Relaxed point defects in TiFeN2 (P4/mmm)

Each is one defect in a periodic cell, named by the atoms that it adds and removes. Nearby atoms may have rearranged, and its site needn't be the most stable one. Unless it was free, the lattice is the bulk crystal's, which may come from another functional.

One N vacancy (Fe24N47Ti24, net moment 0.2 μB), relaxed in r2SCAN:
95
Lattice="2.9811 3.0059 -8.3933 5.9621 3.0059 8.3933 8.9432 -6.0118 0" pbc="T T T"
Fe 10.434 -1.526 -6.264
N 5.944 -0.014 -6.312
N 8.949 0.013 -6.322
Fe 4.488 1.54 -6.252
Fe 7.437 1.484 -6.252
Ti 11.924 0.061 -4.261
Ti 8.926 -3.033 -4.214
N 7.455 -1.506 -4.202
N 10.452 -1.518 -4.215
N 13.404 -1.514 -4.208
Ti 5.954 0.028 -4.218
Ti 8.944 -0.017 -4.156
N 1.509 1.515 -4.221
N 4.459 1.518 -4.209
N 7.453 1.504 -4.204
Ti 11.931 -3.001 -4.052
Ti 6.011 3.004 -4.121
Fe 10.445 -4.485 -2.156
Fe 7.437 -1.507 -2.152
N 8.952 -3.004 -2.081
N 11.935 -3.003 -2.062
Fe 4.495 -1.483 -2.14
Fe 10.444 -1.501 -2.146
Fe 13.376 -1.456 -2.137
N 2.972 0.003 -2.069
N 5.976 -0.004 -2.077
N 8.946 -0.007 -2.082
N 11.921 -0.008 -2.083
N 14.927 -0.002 -2.066
Fe 4.471 1.462 -2.149
Fe 7.455 1.521 -2.145
Fe 10.431 1.51 -2.142
N 5.915 3.008 -2.084
N 8.947 3.009 -2.059
Fe 7.455 4.475 -2.144
Ti 8.927 0.008 -0.068
N 7.466 -4.519 0.019
N 10.422 -4.52 0.022
Ti 5.99 -3.022 0.002
Ti 8.958 -2.987 0.023
N 4.464 -1.498 0.003
N 7.457 -1.507 -0.004
N 10.43 -1.502 0.002
N 13.421 -1.502 0.008
Ti 2.962 0.003 -0.031
Ti 14.884 -0.007 -0.033
N 4.465 1.5 0.005
N 7.455 1.508 0.004
N 10.431 1.504 0.002
N 13.419 1.5 0.007
Ti 5.998 3.015 -0.042
Ti 8.951 2.987 0.047
Ti 11.925 3.028 -0.012
N 7.467 4.518 0.032
N 10.422 4.522 0.026
Ti 11.944 -3.021 0.052
Ti 5.943 0.002 0.059
Ti 11.899 0.005 0.084
Fe 10.424 -4.568 2.135
N 8.95 -3.065 2.081
N 11.892 -2.994 2.081
Fe 7.483 -1.512 2.144
Fe 10.392 -1.49 2.142
N 2.917 0.005 2.081
N 5.946 -0.005 2.078
N 8.943 0.002 2.075
N 11.962 -0.007 2.08
N 14.977 0.012 2.085
Fe 4.468 1.531 2.135
Fe 7.476 1.511 2.142
Fe 10.415 1.488 2.143
Fe 13.427 1.533 2.15
N 5.965 2.995 2.07
N 8.956 3.058 2.088
Fe 7.435 4.521 2.139
Fe 13.446 -1.523 2.155
Ti 5.969 -0.003 4.1
Ti 8.938 2.971 4.135
Ti 11.929 -3.025 4.159
N 7.454 -1.5 4.198
N 10.431 -1.501 4.202
N 13.415 -1.506 4.191
Ti 11.913 0.008 4.169
N 4.472 1.497 4.188
N 7.454 1.5 4.193
N 10.429 1.507 4.202
Ti 8.923 0.01 4.273
Ti 5.969 2.997 4.254
Fe 13.389 -1.467 6.231
Fe 10.423 -1.537 6.263
N 8.969 -0.005 6.32
N 11.906 0 6.324
Fe 7.447 1.474 6.251
N 5.96 3.02 6.289
Ti 5.955 3 8.214
